Relaxed structures from a DFT study of these cases:
- W (Im-3m)
- pseudomorphic W on Au(111)

They can include metastable forms and reference structures, such as a clean host or a free molecule. Learned potentials proposed many of the starting structures, and made any amorphous part.

Whole layers (Au8W), relaxed in r2SCAN+rVV10 with the first 2 atoms held:
9
Lattice="2.8996 0 0 1.4498 2.5112 0 0 0 38.6" pbc="T T F"
Au 1.45 0.837 2
Au 2.9 1.674 4.367
Au 0 0 6.729
Au 1.45 0.838 9.103
Au 2.9 1.675 11.475
Au 2.9 0.002 13.851
Au 1.45 0.839 16.235
Au 2.9 1.676 18.616
W 2.9 0.002 20.843

Whole layers (Au8W), relaxed in r2SCAN+rVV10 with the first 2 atoms held:
9
Lattice="2.8996 0 0 1.4498 2.5112 0 0 0 38.6" pbc="T T F"
Au 1.45 0.837 2
Au 2.9 1.674 4.367
Au 2.899 0 6.729
Au 1.45 0.837 9.103
Au 2.9 1.674 11.475
Au 1.45 2.511 13.851
Au 1.451 0.837 16.233
Au 2.901 1.674 18.637
W 1.451 0.837 20.876

Whole layers (Au8W), relaxed in PBEsol with the first 2 atoms held:
9
Lattice="2.8872 0 0 1.4436 2.5004 0 0 0 38.4352" pbc="T T F"
Au 1.444 0.834 1.992
Au 2.887 1.667 4.349
Au 0 0 6.697
Au 1.444 0.833 9.059
Au 2.887 1.667 11.418
Au 0 0 13.781
Au 1.444 0.834 16.151
Au 2.887 1.667 18.523
W 2.887 0.001 20.743

Whole layers (Au8W), relaxed in rev-vdW-DF2 with the first 2 atoms held:
9
Lattice="2.9225 0 0 1.4612 2.5309 0 0 0 38.9042" pbc="T T F"
Au 1.461 0.844 2.016
Au 2.922 1.687 4.402
Au 2.922 0.001 6.782
Au 1.461 0.845 9.175
Au 2.922 1.689 11.565
Au 2.922 0.002 13.961
Au 1.46 0.846 16.363
Au 2.922 1.69 18.763
W 2.922 0.003 20.993

Whole layers (Au8W), relaxed in RPBE with the first 2 atoms held:
9
Lattice="2.9686 0 0 1.4843 2.5709 0 0 0 39.5179" pbc="T T F"
Au 1.484 0.857 2.048
Au 2.969 1.714 4.471
Au 2.969 0.002 6.888
Au 1.484 0.86 9.318
Au 2.969 1.718 11.746
Au 2.969 0.005 14.181
Au 1.484 0.863 16.624
Au 2.969 1.721 19.061
W 2.969 0.007 21.297

Whole layers (Au8W2), relaxed in r2SCAN+rVV10 with the first 2 atoms held:
10
Lattice="2.8996 0 0 1.4498 2.5112 0 0 0 38.6" pbc="T T F"
Au 1.45 0.837 2
Au 2.9 1.674 4.367
Au 2.897 0.004 6.73
Au 1.446 0.846 9.107
Au 2.895 1.688 11.48
Au 2.898 0.019 13.857
Au 1.452 0.861 16.239
Au 2.916 1.708 18.618
W 2.869 0.007 20.938
W 2.16 1.272 22.974

Whole layers (Au8W2), relaxed in r2SCAN+rVV10 with the first 2 atoms held:
10
Lattice="2.8996 0 0 1.4498 2.5112 0 0 0 38.6" pbc="T T F"
Au 1.45 0.837 2
Au 2.9 1.674 4.367
Au 2.904 0.009 6.73
Au 1.46 0.853 9.107
Au 2.915 1.697 11.48
Au 0.02 0.024 13.858
Au 1.473 0.86 16.239
Au 2.925 1.681 18.618
W 2.925 0.061 20.939
W 1.476 0.043 22.975

Whole layers (Au8W2), relaxed in PBEsol with the first 2 atoms held:
10
Lattice="2.8872 0 0 1.4436 2.5004 0 0 0 38.4352" pbc="T T F"
Au 1.444 0.834 1.992
Au 2.887 1.667 4.349
Au 4.328 2.5 6.699
Au 1.439 0.834 9.062
Au 2.881 1.668 11.424
Au 2.884 0.005 13.788
Au 1.444 0.842 16.157
Au 2.902 1.685 18.528
W 4.299 2.492 20.84
W 2.155 1.254 22.89

Whole layers (Au8W2), relaxed in rev-vdW-DF2 with the first 2 atoms held:
10
Lattice="2.9225 0 0 1.4612 2.5309 0 0 0 38.9042" pbc="T T F"
Au 1.461 0.844 2.016
Au 2.922 1.687 4.402
Au 1.464 2.524 6.782
Au 1.47 0.83 9.176
Au 2.936 1.668 11.567
Au 1.483 2.509 13.962
Au 1.492 0.821 16.362
Au 2.968 1.671 18.762
W 1.453 2.484 21.09
W 2.202 1.23 23.122

Whole layers (Au8W2), relaxed in RPBE with the first 2 atoms held:
10
Lattice="2.9686 0 0 1.4843 2.5709 0 0 0 39.5179" pbc="T T F"
Au 1.484 0.857 2.048
Au 2.969 1.714 4.471
Au 2.965 0 6.889
Au 1.479 0.857 9.322
Au 2.962 1.714 11.752
Au 2.964 0.001 14.187
Au 1.483 0.859 16.628
Au 2.979 1.723 19.068
W 4.402 2.545 21.415
W 2.189 1.268 23.435

Whole layers (Au8W3), relaxed in r2SCAN+rVV10 with the first 2 atoms held:
11
Lattice="2.8996 0 0 1.4498 2.5112 0 0 0 38.6" pbc="T T F"
Au 1.45 0.837 2
Au 2.9 1.674 4.367
Au 2.897 0.002 6.729
Au 1.442 0.841 9.104
Au 2.889 1.68 11.477
Au 2.886 0.009 13.853
Au 1.432 0.847 16.238
Au 2.89 1.691 18.614
W 2.887 0.016 20.887
W 2.237 1.315 23.102
W 0.114 0.09 25.231

Whole layers (Au8W3), relaxed in PBEsol with the first 2 atoms held:
11
Lattice="2.8872 0 0 1.4436 2.5004 0 0 0 38.4352" pbc="T T F"
Au 1.444 0.834 1.992
Au 2.887 1.667 4.349
Au 2.885 0 6.699
Au 1.438 0.834 9.061
Au 2.879 1.669 11.422
Au 2.878 0.004 13.787
Au 1.431 0.838 16.16
Au 2.879 1.677 18.53
W 2.868 0.005 20.796
W 2.256 1.319 23.012
W 0.165 0.113 25.139

Whole layers (Au8W3), relaxed in rev-vdW-DF2 with the first 2 atoms held:
11
Lattice="2.9225 0 0 1.4612 2.5309 0 0 0 38.9042" pbc="T T F"
Au 1.461 0.844 2.016
Au 2.922 1.687 4.402
Au 2.911 0.003 6.782
Au 1.436 0.85 9.174
Au 2.885 1.697 11.566
Au 2.876 0.014 13.961
Au 1.404 0.86 16.364
Au 2.869 1.71 18.76
W 2.859 0.016 21.035
W 2.244 1.348 23.251
W 0.13 0.127 25.377

Whole layers (Au8W3), relaxed in RPBE with the first 2 atoms held:
11
Lattice="2.9686 0 0 1.4843 2.5709 0 0 0 39.5179" pbc="T T F"
Au 1.484 0.857 2.048
Au 2.969 1.714 4.471
Au 2.966 0.002 6.889
Au 1.478 0.862 9.32
Au 2.959 1.721 11.75
Au 2.959 0.01 14.185
Au 1.472 0.868 16.631
Au 2.967 1.732 19.064
W 2.958 0.013 21.351
W 2.314 1.356 23.576
W 0.156 0.11 25.701

Whole layers (Au8W), relaxed in r2SCAN+rVV10 with the first 2 atoms held:
9
Lattice="2.8996 0 0 1.4498 2.5112 0 0 0 38.6" pbc="T T F"
Au 1.45 0.837 2
Au 2.9 1.674 4.367
Au 2.9 0.003 6.729
Au 1.45 0.843 9.102
Au 2.9 1.683 11.472
Au 2.9 0.01 13.866
Au 1.45 0.849 16.239
W 2.9 1.687 18.483
Au 2.9 0.013 20.758

Whole layers (Au8W), relaxed in r2SCAN+rVV10 with the first 2 atoms held:
9
Lattice="2.8996 0 0 1.4498 2.5112 0 0 0 38.6" pbc="T T F"
Au 1.45 0.837 2
Au 2.9 1.674 4.367
Au 0 0 6.729
Au 1.45 0.837 9.101
Au 2.899 1.674 11.472
Au 2.899 0 13.867
Au 1.449 0.837 16.24
W 2.899 1.674 18.47
Au 1.449 0.837 20.732

Whole layers (Au8W), relaxed in PBEsol with the first 2 atoms held:
9
Lattice="2.8872 0 0 1.4436 2.5004 0 0 0 38.4352" pbc="T T F"
Au 1.444 0.834 1.992
Au 2.887 1.667 4.349
Au 2.887 0 6.698
Au 1.442 0.833 9.058
Au 2.885 1.667 11.418
Au 4.328 2.5 13.799
Au 1.441 0.833 16.167
W 2.884 1.667 18.39
Au 1.441 0.833 20.644

Whole layers (Au8W), relaxed in rev-vdW-DF2 with the first 2 atoms held:
9
Lattice="2.9225 0 0 1.4612 2.5309 0 0 0 38.9042" pbc="T T F"
Au 1.461 0.844 2.016
Au 2.922 1.687 4.402
Au 2.922 0 6.781
Au 1.46 0.844 9.171
Au 2.921 1.687 11.562
Au 4.381 2.53 13.975
Au 1.458 0.843 16.368
W 2.919 1.686 18.598
Au 1.458 0.842 20.863

Whole layers (Au8W), relaxed in RPBE with the first 2 atoms held:
9
Lattice="2.9686 0 0 1.4843 2.5709 0 0 0 39.5179" pbc="T T F"
Au 1.484 0.857 2.048
Au 2.969 1.714 4.471
Au 2.967 0 6.887
Au 1.482 0.857 9.314
Au 2.965 1.714 11.743
Au 2.963 0 14.201
Au 1.478 0.857 16.629
W 2.962 1.714 18.87
Au 1.478 0.857 21.147
